Relaxed structures from a DFT study of a free-standing (100) film of 8 cation layers cut from tetragonal (P42/nmc) ZrO2; indexed on a 3.6 × 3.6 × 5.2 Å cell, with 3 × (O added as a peroxide) on each face per 37 Å² cell

They can include metastable forms, forms that only their symmetry keeps from distorting, and reference structures, such as a clean host or a free molecule. Many lattices were held, and may come from another functional. Learned potentials proposed many of the starting structures, and made any amorphous part.

A film (38 O and 16 Zr atoms), relaxed in r2SCAN+rVV10:
54
Lattice="5.2038 0 0 0 7.1895 0 0 0 29" pbc="T T F"
O 1.938 5.346 7.009
O 2.287 1.85 7.18
O 4.857 1.111 7.927
Zr 3.164 7.024 7.941
O 4.755 2.566 7.992
O 4.261 5.278 8.16
Zr 2.773 3.715 8.313
O 1.663 5.671 8.426
O 2.22 1.626 8.644
O 1.231 3.639 9.86
O 3.603 7.021 9.926
Zr 0.113 1.839 9.973
O 3.804 3.633 10.103
Zr 5.201 5.415 10.079
O 0.949 0.003 10.302
O 4.161 1.713 11.729
O 1.545 1.874 11.79
Zr 2.635 3.604 11.838
O 1.551 5.326 11.812
Zr 2.586 7.188 11.76
O 4.137 5.44 11.865
O 3.641 0.055 13.619
Zr 5.192 1.789 13.567
O 3.662 3.535 13.591
O 1.051 3.598 13.644
Zr 0.014 5.382 13.63
O 1.051 7.178 13.556
Zr 2.589 0.001 15.371
O 1.553 1.786 15.356
O 4.145 1.849 15.409
Zr 2.614 3.594 15.432
O 4.166 5.331 15.381
O 1.552 5.395 15.444
O 3.668 7.134 17.136
O 1.051 0.057 17.187
Zr 5.171 1.78 17.162
O 1.057 3.51 17.212
Zr 0.016 5.385 17.241
O 3.645 3.672 17.27
O 1.653 5.381 18.698
O 4.003 1.751 18.897
Zr 2.605 7.159 18.921
Zr 2.489 3.545 19.026
O 1.372 1.745 19.14
O 4.202 5.552 19.074
O 0.382 3.758 20.356
O 0.939 6.902 20.574
Zr 5.033 1.669 20.687
O 3.545 0.106 20.84
O 3.051 2.818 21.007
O 2.949 4.272 21.074
Zr 4.642 5.549 21.058
O 0.316 3.533 21.819
O 0.664 0.038 21.991

A film (38 O and 16 Zr atoms), relaxed in r2SCAN+rVV10:
54
Lattice="5.2038 0 0 0 7.1895 0 0 0 29" pbc="T T F"
O 3.794 6.144 7.003
O 1.169 0.981 7.056
O 3.778 2.659 7.146
O 1.155 1.945 8.146
O 3.739 1.682 8.228
O 3.856 5.31 8.212
Zr 2.422 7.064 8.211
Zr 2.448 3.633 8.338
O 1.295 5.307 8.269
Zr 5.048 1.744 9.926
O 0.973 0.022 10.004
O 3.596 0.032 9.991
O 3.644 3.664 9.994
Zr 5.188 5.357 9.962
O 1.02 3.493 10.059
O 1.529 5.38 11.731
O 4.14 1.831 11.788
Zr 2.576 3.576 11.845
O 4.136 5.407 11.811
Zr 2.578 7.176 11.818
O 1.561 1.778 11.888
O 3.639 0.015 13.601
Zr 0.005 1.789 13.57
O 1.039 3.612 13.602
O 3.631 3.593 13.612
Zr 5.178 5.39 13.586
O 1.029 7.162 13.587
Zr 2.627 0.002 15.415
O 1.562 1.78 15.398
O 4.173 1.799 15.388
Zr 2.595 3.602 15.43
O 1.571 5.419 15.414
O 4.165 5.377 15.399
O 1.04 3.614 17.112
Zr 0.026 1.817 17.156
O 3.665 3.561 17.212
Zr 0.023 5.406 17.182
O 3.67 7.174 17.19
O 1.073 0.012 17.27
O 1.581 1.9 18.941
Zr 2.616 0.036 19.038
O 4.161 1.728 19.006
O 1.628 5.37 18.996
O 4.209 5.36 19.009
Zr 2.757 3.648 19.075
O 1.306 0.085 20.731
Zr 0.152 1.758 20.663
O 3.949 0.082 20.788
O 4.066 3.71 20.773
Zr 0.179 5.518 20.789
O 1.446 3.446 20.854
O 4.027 2.733 21.855
O 1.431 4.411 21.944
O 4.011 6.437 21.997

A film (38 O and 16 Zr atoms), relaxed in r2SCAN+rVV10:
54
Lattice="5.2038 0 0 0 7.1895 0 0 0 30.2" pbc="T T F"
O 2.631 1.125 6.996
O 2.989 5.188 7.778
O 3.479 1.695 8.07
O 0.43 6.003 8.308
O 0.452 4.533 8.363
Zr 2.322 0.04 8.712
Zr 2.329 3.358 8.803
O 1.072 1.738 9.009
O 3.079 5.312 9.247
O 3.769 3.124 10.274
Zr 5.08 5.287 10.267
O 3.722 0.221 10.457
O 1.151 6.884 10.623
Zr 0.016 1.669 10.734
O 1.225 3.722 10.72
O 3.948 5.187 11.99
O 1.451 1.629 12.231
Zr 2.649 7.084 12.311
Zr 2.614 3.562 12.362
O 4.024 1.906 12.556
O 1.523 5.428 12.744
O 3.952 6.95 13.952
O 1.334 3.363 14.058
Zr 0.047 1.773 14.231
Zr 0.082 5.365 14.216
O 3.903 3.795 14.282
O 1.319 0.155 14.394
O 3.908 1.641 15.8
O 1.289 5.186 15.913
Zr 2.643 0.017 15.975
Zr 2.677 3.619 15.965
O 3.923 5.615 16.133
O 1.332 2.04 16.242
O 4.097 3.556 17.456
O 1.4 7.081 17.637
Zr 5.198 5.421 17.832
Zr 0.025 1.904 17.884
O 4.03 0.165 17.959
O 1.314 3.794 18.212
Zr 2.595 0.124 19.461
O 3.8 5.264 19.473
O 3.729 2.096 19.57
O 1.097 1.572 19.738
Zr 2.455 3.692 19.924
O 1.139 5.864 19.918
O 0.451 3.671 20.944
O 3.647 0.058 21.19
Zr 4.901 5.624 21.387
Zr 4.902 1.754 21.486
O 3.026 4.448 21.829
O 3.007 2.978 21.883
O 0.848 0.095 22.129
O 0.361 3.797 22.412
O 0.009 0.678 23.204

A film (38 O and 16 Zr atoms), relaxed in r2SCAN+rVV10:
54
Lattice="5.2038 0 0 0 7.1895 0 0 0 30.7" pbc="T T F"
O 2.513 0.928 6.991
O 3.028 5.06 7.804
O 3.442 1.536 7.974
O 0.516 4.396 8.431
O 0.463 5.861 8.381
Zr 2.322 7.099 8.742
Zr 2.409 3.226 8.835
O 1.148 1.624 9.137
O 3.092 5.197 9.275
O 3.946 2.999 10.11
Zr 5.064 5.114 10.31
O 3.735 0.151 10.481
O 1.159 6.734 10.722
Zr 0.046 1.555 10.82
O 1.266 3.616 10.891
O 3.726 5.044 11.872
Zr 2.693 6.973 12.298
O 1.344 1.477 12.47
O 3.915 1.926 12.561
Zr 2.484 3.523 12.613
O 1.503 5.441 13.057
O 4.1 6.888 13.814
Zr 5.093 1.692 14.253
O 1.307 3.27 14.371
O 3.906 3.838 14.396
Zr 0.135 5.398 14.57
O 1.16 0.187 14.924
O 3.761 1.611 15.776
Zr 2.736 3.59 16.13
O 1.304 5.151 16.305
O 3.909 5.718 16.328
Zr 2.49 0.106 16.447
O 1.496 2.101 16.884
O 4.102 3.548 17.644
Zr 5.084 5.466 18.087
O 1.311 7.064 18.138
O 3.944 0.321 18.23
Zr 0.089 2.014 18.401
O 1.121 3.944 18.827
O 3.863 5.372 19.809
Zr 2.645 0.242 19.881
O 3.76 2.253 19.978
O 1.133 1.65 20.219
Zr 2.459 3.871 20.388
O 1.338 5.99 20.587
O 0.486 3.792 21.424
O 3.745 0.175 21.565
Zr 5.004 5.762 21.862
Zr 4.923 1.89 21.958
O 3.062 3.125 22.319
O 3.112 4.591 22.267
O 0.836 0.261 22.725
O 0.422 3.93 22.894
O 5.114 0.873 23.709
